Relaxed structures from a DFT study of C in place of O at the 180° domain wall on (010) in polar orthorhombic (Pca21) Hf0.5Zr0.5O2

They can include metastable forms and reference structures, such as a clean host or a free molecule. Learned potentials proposed many of the starting structures, and made any amorphous part.

The defect with the wall at one place (CHf28O111Zr28, charge -2), relaxed in r2SCAN+rVV10:
168
Lattice="5.0629 5.2509 0 -5.0629 5.2509 0 0.001 0.0001 35.2089" pbc="T T T"
O -1.202 1.376 0.218
O -3.75 6.505 0.221
O 1.313 6.505 0.221
O -1.202 6.627 0.218
Hf 0.097 2.806 1.151
Zr -2.436 5.076 1.158
Zr 2.626 5.076 1.158
Hf 0.097 8.057 1.151
O -3.082 3.271 2.095
O 1.981 3.271 2.095
O -0.54 4.563 2.123
O -0.54 9.814 2.122
O -0.529 1.93 2.861
O -3.072 5.907 2.885
O 1.99 5.907 2.884
O -0.529 7.181 2.861
Hf 0.129 0.173 3.857
Hf 0.129 5.424 3.857
Zr -2.402 7.713 3.853
Zr 2.661 7.713 3.853
O -1.116 3.855 4.795
O -3.663 4.027 4.793
O 1.401 4.028 4.793
O -1.116 9.106 4.795
O -1.134 1.231 5.199
O -1.134 6.482 5.2
O -3.681 6.651 5.202
O 1.382 6.652 5.201
Hf 0.133 2.8 6.194
Zr -2.399 5.088 6.203
Zr 2.664 5.089 6.204
Hf 0.133 8.052 6.194
O -3.087 3.294 7.136
O 1.978 3.293 7.133
O -0.544 4.55 7.16
O -0.543 9.801 7.159
O -0.557 1.911 7.851
O -3.1 5.933 7.877
O 1.957 5.938 7.873
O -0.563 7.161 7.852
Hf 0.132 0.167 8.899
Hf 0.128 5.426 8.894
Zr -2.4 7.723 8.895
Zr 2.664 7.725 8.899
O -1.101 3.855 9.826
O -3.647 4.043 9.822
O 1.416 4.047 9.803
O -1.099 9.095 9.818
O -1.139 1.225 10.203
O -1.137 6.482 10.221
O -3.684 6.656 10.215
O 1.375 6.663 10.211
Hf 0.151 2.811 11.238
Zr 2.665 5.089 11.243
Zr -2.391 5.096 11.261
Hf 0.128 8.038 11.251
O 2.008 3.279 12.131
O -3.098 3.305 12.157
O -0.547 4.558 12.201
O -0.556 9.797 12.187
O -0.579 1.905 12.833
O -3.117 5.946 12.919
O 1.922 5.946 12.877
O -0.563 7.18 12.91
Hf 0.132 0.151 13.908
Zr 2.638 7.711 13.92
Hf 0.142 5.404 13.971
Zr -2.427 7.752 13.982
O 1.346 3.95 14.733
O -1.177 3.87 14.89
O -3.698 4 14.851
O -1.131 9.125 14.945
O -1.13 1.236 15.104
O -1.153 6.467 15.283
O -3.688 6.608 15.309
O 1.394 6.649 15.263
Hf 0.112 2.822 16.277
Zr -2.465 5.054 16.29
Hf 0.085 7.977 16.274
Zr 2.948 5.345 16.548
O 1.905 3.378 17.242
O 1.831 8.587 17.239
O -0.678 4.503 17.297
O -0.563 9.576 17.396
C -0.878 1.651 17.741
O -3.134 5.898 18.045
O 1.644 5.966 17.969
O -0.723 7.11 17.964
Zr 2.598 7.636 18.893
Zr -2.508 7.728 18.917
Hf 0.059 0.217 18.984
Hf -0.034 5.414 18.99
O -1.239 3.856 19.973
O -3.776 4.002 20.02
O 1.272 4.006 19.951
O -1.247 9.114 19.976
O 1.311 1.4 20.375
O -1.228 6.502 20.391
O 1.29 6.585 20.408
O 3.857 6.494 20.455
Hf 0.034 2.794 21.29
Zr -2.498 5.067 21.286
Zr 2.565 5.071 21.291
Hf 0.055 8.046 21.274
O -3.146 3.27 22.319
O 1.905 3.276 22.297
O -0.604 4.548 22.32
O -0.607 9.786 22.335
O -0.569 1.944 23.087
O -3.126 5.887 23.09
O 1.95 5.879 23.11
O -0.578 7.184 23.068
Hf 0.065 0.172 23.992
Hf 0.068 5.427 23.991
Zr -2.465 7.694 23.977
Zr 2.599 7.692 23.992
O 1.3 3.881 24.972
O -1.216 3.99 24.976
O 1.299 9.134 24.977
O -1.218 9.236 24.978
O -1.181 1.238 25.433
O -1.183 6.493 25.423
O -3.727 6.628 25.421
O 1.331 6.628 25.427
Hf 0.034 2.797 26.307
Zr -2.498 5.075 26.311
Zr 2.564 5.071 26.312
Hf 0.031 8.049 26.31
O -1.843 3.271 27.299
O -4.385 4.549 27.329
O 0.677 4.548 27.328
O -1.843 8.522 27.302
O 0.653 1.935 28.069
O -1.865 5.889 28.095
O 3.195 5.888 28.097
O 0.652 7.187 28.072
Hf 0.007 0.171 29.015
Hf 0.008 5.422 29.015
Zr -2.523 7.699 29.008
Zr 2.54 7.699 29.006
O 1.278 3.857 29.995
O -1.239 4.009 29.992
O 3.824 4.009 29.993
O 1.278 9.109 29.995
O -1.252 1.388 30.415
O -3.8 6.479 30.412
O 1.263 6.479 30.413
O -1.252 6.638 30.415
Hf 0.016 2.794 31.345
Hf 0.017 8.045 31.345
Zr -2.515 5.079 31.351
Zr 2.548 5.079 31.351
O -1.849 3.275 32.312
O 0.669 4.554 32.336
O -1.849 8.526 32.312
O 0.669 9.805 32.336
O 0.682 1.936 33.078
O -1.84 5.892 33.107
O 3.223 5.892 33.107
O 0.682 7.187 33.079
Zr -2.482 7.699 34.046
Zr 2.58 7.699 34.046
Hf 0.047 0.179 34.051
Hf 0.047 5.43 34.051
O -1.169 3.878 34.979
O -3.716 4.002 34.98
O 1.347 4.002 34.98
O -1.169 9.129 34.978
